Relaxed structures: P-3m1 MgO2H2(0001) on Fd-3m Ge(100)

9 cells of MgO2H2(0001) on 5 of Ge(100), with [1-100] along [001]; the film is strained by +4.7% and +0.8% in the plane and −0.9% along its normal. The learned potential PET-MAD placed the film on the substrate, for up to three pairs of terminations. DFT then relaxed up to 6 Å on each side of the interface, with the rest of the substrate held and the rest of the film rigid, and the same atoms of each slab alone.

The interface (80 Ge, 82 H, 36 Mg and 72 O atoms), relaxed in r2SCAN+rVV10:
270
Lattice="4.0008 4.0008 0 -12.0024 8.0016 0 0 0 56" pbc="T T F"
H -2.807 2.016 7.019
H -1.188 2.007 7.024
H 1.194 2.016 7.019
H -6.807 6.016 7.019
H -5.189 6.008 7.024
H -2.807 6.016 7.019
H -1.188 6.008 7.024
H -9.19 10.009 7.024
H -6.807 10.017 7.019
H -5.189 10.009 7.024
Ge 0.005 2.009 7.963
Ge -7.996 6.01 7.963
Ge -3.996 6.01 7.963
Ge 0.005 6.01 7.963
Ge -7.996 10.011 7.963
Ge 0.003 0.008 9.341
Ge -3.997 4.009 9.341
Ge 0.003 4.009 9.341
Ge -7.998 8.01 9.341
Ge -3.997 8.01 9.341
Ge -5.998 4.005 10.75
Ge -1.997 4.005 10.75
Ge 2.004 4.005 10.75
Ge -9.999 8.006 10.75
Ge -5.998 8.006 10.75
Ge -1.999 2.005 12.171
Ge 2.001 2.005 12.171
Ge -6 6.005 12.171
Ge -1.999 6.005 12.171
Ge -6 10.006 12.171
Ge 0 2 13.587
Ge -8.002 6.001 13.587
Ge -4.001 6.001 13.587
Ge 0 6.001 13.587
Ge -8.002 10.002 13.587
Ge 0 0 15.002
Ge -4.001 4.001 15.002
Ge 0 4.001 15.002
Ge -8.002 8.002 15.002
Ge -4.001 8.002 15.002
Ge -6.001 4.001 16.416
Ge -2 4.001 16.416
Ge 2 4.001 16.416
Ge -10.002 8.002 16.416
Ge -6.001 8.002 16.416
Ge -2 2 17.831
Ge 2 2 17.831
Ge -6.001 6.001 17.831
Ge -2 6.001 17.831
Ge -6.001 10.002 17.831
Ge 0 2 19.245
Ge -8.002 6.001 19.245
Ge -4.001 6.001 19.245
Ge 0 6.001 19.245
Ge -8.002 10.002 19.245
Ge 0 0 20.66
Ge -4.001 4.001 20.66
Ge 0 4.001 20.66
Ge -8.002 8.002 20.66
Ge -4.001 8.002 20.66
Ge -6.001 4.001 22.074
Ge -2 4.001 22.074
Ge 2 4.001 22.074
Ge -10.002 8.002 22.074
Ge -6.001 8.002 22.074
Ge -2 2 23.489
Ge 2 2 23.489
Ge -6.001 6.001 23.489
Ge -2 6.001 23.489
Ge -6.001 10.002 23.489
Ge 0.01 2.004 24.845
Ge -8.001 5.953 24.886
Ge -0.006 5.994 24.946
Ge -3.997 6.056 24.901
Ge -8.012 10.006 24.945
Ge -0.033 0.078 26.323
Ge -0.01 3.923 26.329
Ge -4.006 4.07 26.311
Ge -8.054 7.923 26.299
Ge -4.005 8.016 26.405
Ge 2.001 3.936 27.793
Ge -5.98 4.025 27.835
Ge -1.984 4.101 27.778
Ge -6.084 7.886 27.808
Ge -10.008 8.105 27.776
Ge -2.996 2.031 28.635
Ge -6.988 10.018 28.622
Ge -5.101 5.981 29.06
Ge -1.466 6.029 29.304
Ge -9.442 10.011 29.324
H -4.36 3.305 31.343
H -1.254 4.241 31.349
H 1.919 5.017 31.333
H -6.718 5.441 31.301
H -3.411 6.405 31.338
H -8.833 7.82 31.308
H -5.646 8.616 31.291
H -7.969 10.915 31.349
H 1 1.984 31.37
O -6.593 5.532 32.247
O -5.694 8.651 32.248
O 0.954 1.978 32.328
O -4.358 3.321 32.301
O -1.255 4.197 32.307
O 1.859 5.082 32.288
O -3.47 6.43 32.295
O -8.818 7.767 32.265
O -7.925 10.885 32.305
Mg -0.361 0.654 33.325
Mg -2.579 2.875 33.295
Mg 0.526 3.762 33.308
Mg -4.8 5.097 33.278
Mg -1.692 5.986 33.31
Mg -7.033 7.324 33.256
Mg -3.92 8.201 33.295
Mg -9.256 9.544 33.312
Mg -6.137 10.435 33.272
O -0.81 2.431 34.337
O 2.31 3.321 34.343
O -3.029 4.658 34.33
O 0.092 5.545 34.328
O -8.361 5.988 34.293
O -5.264 6.874 34.292
O -2.14 7.777 34.319
O -10.573 8.201 34.332
O -7.461 9.094 34.3
H -0.83 2.434 35.299
H 2.29 3.311 35.305
H -3.05 4.637 35.291
H 0.094 5.531 35.289
H -8.374 6.001 35.255
H -5.282 6.854 35.254
H -2.148 7.778 35.282
H -10.588 8.174 35.294
H -7.448 9.074 35.262
H 0.975 1.985 35.892
H -4.359 3.319 35.892
H -1.248 4.226 35.892
H 1.877 5.104 35.892
H -6.587 5.549 35.892
H -3.46 6.434 35.892
H -8.802 7.789 35.893
H -5.67 8.659 35.893
H -7.919 10.874 35.892
O 0.969 1.983 36.854
O -4.365 3.317 36.854
O -1.253 4.206 36.854
O 1.858 5.095 36.854
O -6.588 5.539 36.854
O -3.476 6.428 36.854
O -8.81 7.762 36.854
O -5.699 8.651 36.854
O -7.921 10.874 36.854
Mg -0.361 0.651 37.873
Mg -2.584 2.874 37.873
Mg 0.528 3.763 37.873
Mg -4.806 5.096 37.873
Mg -1.695 5.986 37.873
Mg -7.029 7.319 37.873
Mg -3.917 8.208 37.873
Mg -9.252 9.542 37.873
Mg -6.14 10.431 37.873
O -0.803 2.431 38.89
O 2.309 3.32 38.89
O -3.025 4.653 38.89
O 0.086 5.542 38.89
O -8.36 5.987 38.89
O -5.248 6.876 38.89
O -2.136 7.765 38.89
O -10.582 8.21 38.89
O -7.471 9.099 38.89
H -0.812 2.42 39.856
H 2.299 3.309 39.856
H -3.035 4.643 39.856
H 0.077 5.532 39.856
H -8.369 5.976 39.856
H -5.258 6.865 39.856
H -2.146 7.754 39.856
H -10.592 8.199 39.856
H -7.48 9.088 39.856
H 0.98 1.992 40.423
H -4.354 3.325 40.423
H -1.243 4.214 40.423
H 1.869 5.103 40.423
H -6.577 5.548 40.423
H -3.465 6.437 40.423
H -8.8 7.77 40.423
H -5.688 8.659 40.423
H -7.911 10.882 40.423
O 0.969 1.983 41.389
O -4.365 3.317 41.389
O -1.253 4.206 41.389
O 1.858 5.095 41.389
O -6.588 5.539 41.389
O -3.476 6.428 41.389
O -8.81 7.762 41.389
O -5.699 8.651 41.389
O -7.921 10.874 41.389
Mg -0.361 0.651 42.408
Mg -2.584 2.874 42.408
Mg 0.528 3.763 42.408
Mg -4.806 5.096 42.408
Mg -1.695 5.986 42.408
Mg -7.029 7.319 42.408
Mg -3.917 8.208 42.408
Mg -9.252 9.542 42.408
Mg -6.14 10.431 42.408
O -0.803 2.431 43.425
O 2.309 3.32 43.425
O -3.025 4.653 43.425
O 0.086 5.542 43.425
O -8.36 5.987 43.425
O -5.248 6.876 43.425
O -2.136 7.765 43.425
O -10.582 8.21 43.425
O -7.471 9.099 43.425
H -0.812 2.42 44.39
H 2.299 3.309 44.39
H -3.035 4.643 44.39
H 0.077 5.532 44.39
H -8.369 5.976 44.39
H -5.258 6.865 44.39
H -2.146 7.754 44.39
H -10.592 8.199 44.39
H -7.48 9.088 44.39
H 0.979 1.99 45.017
H -4.355 3.323 45.017
H -1.243 4.212 45.017
H 1.869 5.101 45.017
H -6.578 5.546 45.017
H -3.466 6.435 45.017
H -8.8 7.769 45.017
H -5.689 8.658 45.017
H -7.911 10.88 45.017
O 0.965 1.976 45.976
O -4.369 3.31 45.976
O -1.257 4.199 45.976
O 1.854 5.088 45.976
O -6.592 5.532 45.976
O -3.48 6.421 45.976
O -8.814 7.755 45.976
O -5.703 8.644 45.976
O -7.925 10.867 45.976
Mg -0.365 0.647 47.003
Mg -2.587 2.87 47.003
Mg 0.524 3.759 47.003
Mg -4.81 5.092 47.003
Mg -1.698 5.981 47.003
Mg -7.033 7.315 47.003
Mg -3.921 8.204 47.003
Mg -9.255 9.538 47.003
Mg -6.144 10.427 47.003
O -0.802 2.431 48.005
O 2.309 3.32 48.005
O -3.025 4.653 48.005
O 0.087 5.542 48.005
O -8.36 5.987 48.005
O -5.248 6.876 48.005
O -2.136 7.765 48.005
O -10.582 8.21 48.005
O -7.47 9.099 48.005
H -0.813 2.409 48.961
H 2.299 3.298 48.961
H -3.036 4.632 48.961
H 0.076 5.521 48.961
H -8.37 5.966 48.961
H -5.258 6.855 48.961
H -2.147 7.744 48.961
H -10.593 8.188 48.961
H -7.481 9.077 48.961

The strained slab of P-3m1 MgO2H2(0001) alone (72 H, 36 Mg and 72 O atoms), relaxed in r2SCAN+rVV10:
180
Lattice="4.0008 4.0008 0 -12.0024 8.0016 0 0 0 30.72" pbc="T T F"
H 0.989 1.994 6.539
H -4.345 3.327 6.54
H -1.235 4.215 6.54
H 1.876 5.105 6.54
H -6.569 5.549 6.54
H -3.458 6.439 6.54
H -8.792 7.772 6.54
H -5.68 8.662 6.54
H -7.901 10.883 6.539
O 0.973 1.982 7.496
O -4.362 3.316 7.497
O -1.25 4.205 7.497
O 1.861 5.094 7.496
O -6.584 5.538 7.496
O -3.473 6.428 7.496
O -8.807 7.761 7.496
O -5.695 8.65 7.496
O -7.918 10.873 7.496
Mg -0.356 0.654 8.507
Mg -2.579 2.876 8.509
Mg 0.533 3.766 8.508
Mg -4.801 5.099 8.508
Mg -1.69 5.988 8.508
Mg -7.024 7.322 8.508
Mg -3.912 8.211 8.508
Mg -9.247 9.545 8.508
Mg -6.135 10.434 8.508
O -0.798 2.434 9.531
O 2.314 3.324 9.53
O -3.021 4.657 9.531
O 0.091 5.546 9.531
O -8.355 5.991 9.53
O -5.244 6.88 9.53
O -2.132 7.769 9.531
O -10.578 8.214 9.53
O -7.466 9.102 9.531
H -0.81 2.422 10.492
H 2.302 3.314 10.492
H -3.033 4.648 10.493
H 0.076 5.534 10.493
H -8.367 5.98 10.492
H -5.258 6.87 10.492
H -2.143 7.756 10.492
H -10.592 8.203 10.492
H -7.479 9.09 10.493
H 0.98 1.996 11.112
H -4.353 3.328 11.112
H -1.244 4.215 11.112
H 1.867 5.106 11.112
H -6.577 5.549 11.112
H -3.467 6.441 11.112
H -8.802 7.773 11.112
H -5.688 8.663 11.112
H -7.911 10.884 11.112
O 0.968 1.985 12.074
O -4.366 3.318 12.074
O -1.255 4.208 12.074
O 1.857 5.097 12.074
O -6.589 5.541 12.074
O -3.477 6.43 12.074
O -8.812 7.764 12.074
O -5.7 8.653 12.074
O -7.923 10.876 12.074
Mg -0.362 0.653 13.093
Mg -2.585 2.876 13.093
Mg 0.527 3.765 13.093
Mg -4.808 5.098 13.093
Mg -1.696 5.987 13.093
Mg -7.03 7.321 13.093
Mg -3.919 8.21 13.093
Mg -9.253 9.543 13.093
Mg -6.141 10.433 13.093
O -0.804 2.433 14.11
O 2.308 3.322 14.11
O -3.027 4.655 14.11
O 0.085 5.544 14.11
O -8.361 5.989 14.11
O -5.249 6.878 14.11
O -2.138 7.767 14.11
O -10.584 8.211 14.11
O -7.472 9.101 14.11
H -0.814 2.422 15.076
H 2.298 3.311 15.076
H -3.036 4.644 15.076
H 0.075 5.534 15.076
H -8.371 5.978 15.076
H -5.259 6.867 15.076
H -2.147 7.756 15.076
H -10.593 8.201 15.076
H -7.482 9.09 15.076
H 0.979 1.993 15.643
H -4.356 3.327 15.643
H -1.244 4.216 15.643
H 1.868 5.105 15.643
H -6.578 5.55 15.643
H -3.467 6.439 15.643
H -8.801 7.772 15.643
H -5.689 8.661 15.643
H -7.912 10.884 15.643
O 0.968 1.985 16.609
O -4.366 3.318 16.609
O -1.255 4.208 16.609
O 1.857 5.097 16.609
O -6.589 5.541 16.609
O -3.477 6.43 16.609
O -8.812 7.764 16.609
O -5.7 8.653 16.609
O -7.923 10.876 16.609
Mg -0.362 0.653 17.628
Mg -2.585 2.876 17.628
Mg 0.527 3.765 17.628
Mg -4.808 5.098 17.628
Mg -1.696 5.987 17.628
Mg -7.03 7.321 17.628
Mg -3.919 8.21 17.628
Mg -9.253 9.543 17.628
Mg -6.141 10.433 17.628
O -0.804 2.433 18.645
O 2.308 3.322 18.645
O -3.027 4.655 18.645
O 0.085 5.544 18.645
O -8.361 5.989 18.645
O -5.249 6.878 18.645
O -2.138 7.767 18.645
O -10.584 8.211 18.645
O -7.472 9.101 18.645
H -0.814 2.422 19.61
H 2.298 3.311 19.61
H -3.036 4.644 19.61
H 0.075 5.534 19.61
H -8.371 5.978 19.61
H -5.259 6.867 19.61
H -2.147 7.756 19.61
H -10.593 8.201 19.61
H -7.482 9.09 19.61
H 0.978 1.991 20.237
H -4.356 3.325 20.237
H -1.245 4.214 20.237
H 1.867 5.103 20.237
H -6.579 5.548 20.237
H -3.467 6.437 20.237
H -8.802 7.77 20.237
H -5.69 8.659 20.237
H -7.913 10.882 20.237
O 0.964 1.978 21.196
O -4.37 3.311 21.196
O -1.259 4.2 21.196
O 1.853 5.09 21.196
O -6.593 5.534 21.196
O -3.481 6.423 21.196
O -8.816 7.757 21.196
O -5.704 8.646 21.196
O -7.927 10.868 21.196
Mg -0.366 0.649 22.223
Mg -2.589 2.871 22.223
Mg 0.523 3.761 22.223
Mg -4.811 5.094 22.223
Mg -1.7 5.983 22.223
Mg -7.034 7.317 22.223
Mg -3.922 8.206 22.223
Mg -9.257 9.54 22.223
Mg -6.145 10.429 22.223
O -0.804 2.432 23.225
O 2.308 3.321 23.225
O -3.026 4.655 23.225
O 0.085 5.544 23.225
O -8.361 5.989 23.225
O -5.249 6.878 23.225
O -2.137 7.767 23.225
O -10.584 8.211 23.225
O -7.472 9.1 23.225
H -0.814 2.411 24.181
H 2.297 3.3 24.181
H -3.037 4.634 24.181
H 0.075 5.523 24.181
H -8.371 5.967 24.181
H -5.26 6.856 24.181
H -2.148 7.745 24.181
H -10.594 8.19 24.181
H -7.482 9.079 24.181
